Relaxed point defects in MnAl3 (P-3m1)

Each is one defect in a periodic cell, named by the atoms that it adds and removes. Nearby atoms may have rearranged, and its site needn't be the most stable one. Unless it was free, the lattice is the bulk crystal's, which may come from another functional.

One Mn vacancy (Al117Mn38, net moment 7.7 μB), relaxed in r2SCAN:
155
Lattice="0 0 -15.7845 11.2574 6.4995 -15.7845 11.2574 -6.4995 15.7845" pbc="T T T"
Mn 9.932 5.734 -29.592
Mn 12.529 5.693 -29.574
Al 11.237 6.487 -27.618
Al 8.944 5.163 -27.127
Al 13.543 5.161 -27.135
Mn 11.246 4.97 -25.648
Al 8.948 5.166 -24.174
Al 13.552 5.166 -24.181
Al 11.25 6.495 -23.684
Al 11.25 3.836 -23.181
Al 6.101 3.522 -21.701
Al 8.896 3.522 -21.702
Al 13.605 3.522 -21.702
Al 16.398 3.525 -21.696
Mn 9.934 5.735 -21.715
Mn 12.563 5.734 -21.717
Al 11.25 3.837 -20.226
Al 11.237 6.487 -19.749
Al 7.503 2.662 -19.239
Al 15.006 2.667 -19.24
Al 8.95 5.167 -19.238
Al 13.55 5.168 -19.242
Al 9.867 2.971 -17.763
Mn 11.25 4.985 -17.759
Al 5.14 2.967 -17.744
Al 12.659 2.985 -17.744
Al 7.519 2.605 -16.281
Al 15.006 2.604 -16.275
Al 8.958 5.172 -16.273
Al 0.051 0.029 -15.765
Mn 7.503 0.008 -15.748
Mn 15.016 -0.006 -15.748
Al 9.784 1.301 -15.297
Al 12.74 1.287 -15.296
Al 17.276 1.323 -15.297
Al 20.203 1.333 -15.298
Al 5.251 1.378 -15.304
Al 11.256 3.83 -15.298
Al 3.709 -0.524 -13.863
Mn 8.813 -0.759 -13.8
Mn 13.695 -0.793 -13.806
Mn 16.333 -0.757 -13.799
Mn 6.16 -0.743 -13.806
Al 11.257 -0.588 -13.822
Al 18.757 -0.556 -13.823
Mn 7.511 1.524 -13.799
Mn 15.007 1.511 -13.8
Al 6.115 3.53 -13.799
Al 8.897 3.523 -13.823
Al 13.608 3.512 -13.826
Al 2.268 1.309 -12.424
Al 5.188 1.333 -12.357
Al 9.794 1.315 -12.343
Al 12.71 1.306 -12.35
Al 17.294 1.324 -12.343
Al 20.191 1.323 -12.334
Al 11.241 3.825 -12.334
Al 7.489 0.001 -11.841
Al 15.003 -0.015 -11.841
Al 5.188 -1.323 -11.362
Al 12.706 -1.345 -11.362
Al 9.787 -1.33 -11.349
Al 17.298 -1.329 -11.346
Al 7.498 2.645 -11.346
Al 14.999 2.641 -11.349
Mn 7.494 -1.521 -9.862
Mn 15 -1.526 -9.859
Al 11.25 0.542 -9.866
Al 18.749 0.549 -9.864
Al 3.741 0.553 -9.885
Mn 1.304 0.753 -9.874
Mn 6.178 0.754 -9.859
Mn 8.813 0.752 -9.857
Mn 13.687 0.751 -9.862
Mn 16.315 0.756 -9.857
Mn 21.185 0.754 -9.864
Al 5.14 2.967 -9.869
Al 9.851 2.963 -9.864
Al 12.645 2.962 -9.866
Al 17.352 2.972 -9.866
Al 5.194 -1.327 -8.391
Al 9.795 -1.333 -8.388
Al 12.706 -1.338 -8.391
Al 17.3 -1.333 -8.389
Al 7.496 2.65 -8.389
Al 15.001 2.649 -8.388
Al 7.496 -0.004 -7.887
Al 15.002 -0.006 -7.887
Al 7.497 -2.659 -7.394
Al 15.001 -2.663 -7.397
Al 2.293 1.324 -7.403
Al 5.194 1.323 -7.397
Al 9.798 1.323 -7.395
Al 12.704 1.322 -7.394
Al 17.302 1.324 -7.395
Al 20.205 1.324 -7.396
Al 9.853 -2.978 -5.917
Al 12.647 -2.978 -5.925
Mn 6.18 -0.762 -5.917
Mn 8.817 -0.764 -5.918
Mn 13.688 -0.766 -5.917
Mn 16.321 -0.765 -5.919
Al 3.745 -0.558 -5.925
Al 11.252 -0.561 -5.912
Al 18.756 -0.557 -5.917
Mn 7.498 1.517 -5.919
Mn 15.004 1.518 -5.918
Al 2.289 1.321 -4.458
Al 7.5 -2.657 -4.436
Al 15.001 -2.662 -4.436
Al 5.196 1.323 -4.436
Al 9.801 1.325 -4.439
Al 12.707 1.324 -4.436
Al 17.306 1.326 -4.439
Al 20.206 1.325 -4.442
Al 7.503 -0.003 -3.958
Al 15.006 0 -3.958
Al 11.251 -3.849 -3.458
Al 5.188 -1.327 -3.452
Al 9.813 -1.337 -3.456
Al 12.702 -1.344 -3.452
Al 17.314 -1.333 -3.455
Al 6.107 -3.522 -1.979
Al 8.915 -3.528 -1.96
Al 13.619 -3.543 -1.97
Mn 7.509 -1.509 -1.969
Mn 15.016 -1.504 -1.981
Al 11.261 0.55 -1.979
Al 3.741 0.566 -1.97
Al 18.764 0.559 -1.978
Mn 1.289 0.744 -2.021
Mn 6.206 0.757 -1.981
Mn 8.816 0.752 -1.971
Mn 13.705 0.758 -1.969
Mn 16.317 0.759 -1.971
Mn 21.2 0.75 -1.975
Al 11.306 -3.841 -0.473
Al 2.327 -1.288 -0.473
Al 5.24 -1.271 -0.493
Al 9.759 -1.306 -0.49
Al 12.777 -1.326 -0.493
Al 17.274 -1.291 -0.496
Al 7.485 -2.609 0.488
Al 15.076 -2.641 0.48
Al 12.658 -3.025 1.922
Mn 11.195 -4.995 1.995
Al 5.12 -2.957 1.962
Al 9.845 -2.971 1.959
Al 15.006 -2.674 3.427
Al 7.486 -2.645 3.435
Al 11.241 -3.851 4.434
Al 8.888 -3.529 5.919
Al 13.607 -3.536 5.899
Al 11.25 -3.846 7.387
Mn 11.248 -4.986 9.852

One Al vacancy (Al116Mn39, net moment 9.9 μB), relaxed in r2SCAN:
155
Lattice="0 0 -15.7845 11.2574 6.4995 -15.7845 11.2574 -6.4995 15.7845" pbc="T T T"
Mn 11.26 5.013 -25.612
Al 11.264 3.876 -23.155
Al 8.903 3.518 -21.7
Al 13.628 3.535 -21.699
Mn 9.926 5.705 -21.704
Al 11.265 3.878 -20.247
Al 7.515 2.671 -19.246
Al 15.015 2.676 -19.249
Al 9.868 2.993 -17.777
Al 12.654 2.995 -17.787
Mn 11.26 5.023 -17.79
Al 7.507 2.63 -16.284
Al 15.007 2.627 -16.285
Mn 7.507 0.021 -15.744
Mn 15.007 0.016 -15.748
Al 5.226 1.336 -15.312
Al 9.783 1.343 -15.307
Al 12.733 1.339 -15.311
Al 17.286 1.331 -15.311
Al 11.258 3.905 -15.316
Mn 1.316 -0.732 -13.8
Mn 6.183 -0.739 -13.806
Mn 8.825 -0.74 -13.804
Mn 13.694 -0.739 -13.807
Mn 16.332 -0.74 -13.803
Mn 21.199 -0.73 -13.8
Al 3.749 -0.533 -13.83
Al 11.259 -0.532 -13.829
Al 18.766 -0.533 -13.831
Mn 7.507 1.547 -13.807
Mn 15.009 1.544 -13.803
Al 8.902 3.556 -13.83
Al 13.613 3.554 -13.83
Al 5.209 1.346 -12.343
Al 17.307 1.342 -12.344
Al 9.802 1.353 -12.346
Al 12.715 1.35 -12.343
Al 11.259 3.883 -12.34
Al 7.507 0.02 -11.847
Al 15.01 0.016 -11.84
Al 5.209 -1.306 -11.35
Al 9.807 -1.3 -11.357
Al 7.507 2.672 -11.35
Al 2.292 -1.3 -11.333
Al 12.709 -1.3 -11.344
Al 17.309 -1.308 -11.345
Al 20.225 -1.299 -11.333
Al 15.009 2.673 -11.348
Mn 7.507 -1.505 -9.866
Mn 15.006 -1.504 -9.854
Al 11.26 0.57 -9.857
Mn 6.198 0.773 -9.868
Mn 8.821 0.784 -9.865
Mn 13.698 0.781 -9.859
Mn 16.325 0.773 -9.864
Al 9.868 2.995 -9.855
Al 3.754 0.575 -9.832
Al 18.767 0.567 -9.839
Al 12.655 2.997 -9.845
Al 2.29 -1.292 -8.36
Al 5.212 -1.323 -8.386
Al 9.808 -1.305 -8.401
Al 17.301 -1.331 -8.375
Al 20.233 -1.313 -8.363
Al 7.512 2.664 -8.384
Al 15.016 2.668 -8.382
Al 12.7 -1.324 -8.341
Al 7.513 0.007 -7.891
Al 15.014 0.013 -7.887
Al 7.539 -2.649 -7.388
Al 5.219 1.33 -7.404
Al 9.819 1.31 -7.381
Al 12.708 1.336 -7.379
Al 17.309 1.329 -7.397
Al 20.149 1.319 -7.377
Al 14.939 -2.652 -7.343
Al 9.947 -3.079 -5.915
Mn 12.598 -3.091 -5.902
Al 5.168 -2.969 -5.916
Al 17.35 -2.979 -5.916
Mn 1.337 -0.758 -5.92
Mn 6.206 -0.768 -5.919
Mn 8.827 -0.786 -5.92
Mn 16.327 -0.756 -5.919
Al 11.273 -0.651 -5.92
Mn 13.702 -0.723 -5.92
Al 18.756 -0.573 -5.915
Al 3.77 -0.55 -5.915
Mn 7.514 1.518 -5.919
Mn 15.03 1.539 -5.92
Al 14.944 -2.65 -4.486
Al 9.819 1.309 -4.454
Al 12.707 1.335 -4.455
Al 20.147 1.318 -4.453
Al 2.358 1.357 -4.458
Al 7.539 -2.648 -4.445
Al 5.222 1.328 -4.428
Al 17.307 1.328 -4.437
Al 7.514 0.006 -3.956
Al 15.014 0.014 -3.961
Al 11.267 -3.756 -3.466
Al 2.299 -1.297 -3.484
Al 5.206 -1.328 -3.459
Al 12.693 -1.329 -3.507
Al 17.308 -1.334 -3.47
Al 20.225 -1.319 -3.482
Al 9.815 -1.312 -3.446
Al 6.112 -3.515 -1.981
Al 8.906 -3.5 -1.976
Al 13.623 -3.504 -1.967
Al 16.406 -3.515 -2.002
Mn 7.505 -1.493 -1.967
Mn 15.008 -1.493 -1.979
Al 3.757 0.575 -2.014
Al 11.26 0.565 -1.992
Al 18.765 0.568 -2.007
Mn 6.21 0.766 -1.966
Mn 8.811 0.776 -1.968
Mn 13.707 0.774 -1.976
Mn 16.313 0.767 -1.972
Al 11.26 -3.869 -0.51
Al 2.252 -1.277 -0.516
Al 5.246 -1.285 -0.499
Al 9.767 -1.278 -0.491
Al 12.747 -1.282 -0.509
Al 17.27 -1.285 -0.503
Al 20.266 -1.274 -0.515
Mn 11.258 -6.473 0.013
Al 8.99 -5.166 0.465
Al 13.527 -5.167 0.469
Al 7.507 -2.609 0.479
Al 15.009 -2.608 0.473
Mn 11.258 -4.956 1.985
Al 5.146 -2.95 1.955
Al 9.866 -2.95 1.954
Al 12.649 -2.948 1.952
Al 17.368 -2.95 1.955
Al 8.968 -5.153 3.446
Al 13.549 -5.153 3.443
Al 7.508 -2.631 3.437
Al 15.007 -2.631 3.44
Al 11.257 -6.469 3.969
Al 11.258 -3.819 4.444
Al 6.112 -3.515 5.92
Al 8.908 -3.501 5.914
Al 13.62 -3.503 5.901
Al 16.405 -3.515 5.94
Mn 9.958 -5.706 5.988
Mn 12.563 -5.706 5.98
Al 11.269 -3.761 7.413
Al 11.254 -6.419 8.002
Al 13.61 -5.139 8.42
Al 11.256 -6.416 11.719
Mn 9.964 -5.712 13.747
Mn 12.56 -5.715 13.756
